Relaxed structures from a DFT study of H2O adsorbed on Ni(111)

They can include metastable forms and reference structures, such as a clean host or a free molecule. Learned potentials proposed many of the starting structures, and made any amorphous part.

A slab (H2Ni64O, net moment 39.7 μB), relaxed in rev-vdW-DF2 with the first 32 atoms held:
67
Lattice="9.8909 0 0 -4.9455 8.5658 0 0 0 22.5" pbc="T T F"
Ni 0 0 6
Ni 2.473 0 6
Ni 4.946 0 6
Ni 7.418 0 6
Ni -1.236 2.141 6
Ni 1.236 2.141 6
Ni 3.709 2.141 6
Ni 6.182 2.141 6
Ni -2.473 4.283 6
Ni 0 4.283 6
Ni 2.473 4.283 6
Ni 4.946 4.283 6
Ni -3.709 6.424 6
Ni -1.236 6.424 6
Ni 1.236 6.424 6
Ni 3.709 6.424 6
Ni 0 1.428 8.019
Ni 2.473 1.428 8.019
Ni 4.946 1.428 8.019
Ni 7.418 1.428 8.019
Ni -1.236 3.569 8.019
Ni 1.236 3.569 8.019
Ni 3.709 3.569 8.019
Ni 6.182 3.569 8.019
Ni -2.473 5.71 8.019
Ni 0 5.71 8.019
Ni 2.473 5.71 8.019
Ni 4.946 5.71 8.019
Ni -3.709 7.852 8.019
Ni -1.236 7.852 8.019
Ni 1.236 7.852 8.019
Ni 3.709 7.852 8.019
Ni 3.713 0.712 10.028
Ni 6.186 0.712 10.032
Ni 8.659 0.712 10.026
Ni 4.948 2.854 10.029
Ni 7.422 2.855 10.026
Ni -1.233 4.993 10.027
Ni 1.24 4.994 10.028
Ni 3.713 4.992 10.03
Ni 6.186 4.994 10.032
Ni -2.47 7.135 10.026
Ni 0.003 7.136 10.032
Ni 2.477 7.136 10.032
Ni 4.951 7.135 10.026
Ni 1.241 0.722 10.05
Ni 0.013 2.848 10.052
Ni 2.466 2.847 10.056
Ni 3.731 2.136 12.02
Ni 6.187 2.141 12.03
Ni 8.639 2.138 12.013
Ni -2.47 4.281 12.03
Ni -0.005 4.298 12.016
Ni 2.482 4.297 12.02
Ni 4.951 4.282 12.029
Ni -3.706 6.422 12.03
Ni -1.234 6.422 12.029
Ni 1.24 6.426 12.03
Ni 3.714 6.423 12.03
Ni -2.458 8.548 12.013
Ni 0.006 8.562 12.031
Ni 2.475 8.563 12.03
Ni 4.939 8.55 12.013
Ni 1.242 2.141 12.144
O 1.216 2.094 14.277
H 1.28 1.141 14.494
H 0.303 2.355 14.515

A slab (H2Ni64O, net moment 39.7 μB), relaxed in rev-vdW-DF2 with the first 32 atoms held:
67
Lattice="9.8909 0 0 -4.9455 8.5658 0 0 0 22.5" pbc="T T F"
Ni 0 0 6
Ni 2.473 0 6
Ni 4.946 0 6
Ni 7.418 0 6
Ni -1.236 2.141 6
Ni 1.236 2.141 6
Ni 3.709 2.141 6
Ni 6.182 2.141 6
Ni -2.473 4.283 6
Ni 0 4.283 6
Ni 2.473 4.283 6
Ni 4.946 4.283 6
Ni -3.709 6.424 6
Ni -1.236 6.424 6
Ni 1.236 6.424 6
Ni 3.709 6.424 6
Ni 0 1.428 8.019
Ni 2.473 1.428 8.019
Ni 4.946 1.428 8.019
Ni 7.418 1.428 8.019
Ni -1.236 3.569 8.019
Ni 1.236 3.569 8.019
Ni 3.709 3.569 8.019
Ni 6.182 3.569 8.019
Ni -2.473 5.71 8.019
Ni 0 5.71 8.019
Ni 2.473 5.71 8.019
Ni 4.946 5.71 8.019
Ni -3.709 7.852 8.019
Ni -1.236 7.852 8.019
Ni 1.236 7.852 8.019
Ni 3.709 7.852 8.019
Ni 1.242 0.712 10.028
Ni 3.711 0.711 10.026
Ni 6.185 0.712 10.032
Ni 8.659 0.711 10.032
Ni 0.004 2.853 10.029
Ni 4.949 2.853 10.026
Ni 7.421 2.853 10.032
Ni -1.231 4.995 10.029
Ni 3.704 4.989 10.05
Ni 6.185 4.996 10.026
Ni -2.469 7.136 10.031
Ni 0.003 7.135 10.027
Ni 2.476 7.136 10.026
Ni 4.951 7.135 10.025
Ni 2.476 2.865 10.053
Ni 1.25 4.989 10.055
Ni 7.421 0 12.031
Ni 1.23 2.126 12.019
Ni 3.725 2.124 12.014
Ni 6.186 2.139 12.032
Ni 8.654 2.138 12.029
Ni -2.471 4.282 12.029
Ni -0.015 4.28 12.021
Ni 4.966 4.278 12.014
Ni -3.707 6.423 12.028
Ni -1.235 6.424 12.029
Ni 1.233 6.441 12.016
Ni 3.718 6.44 12.011
Ni -4.942 8.562 12.029
Ni -2.469 8.563 12.028
Ni 0.002 8.564 12.029
Ni 2.473 4.281 12.143
O 2.522 4.292 14.277
H 3.278 3.712 14.502
H 2.811 5.199 14.505
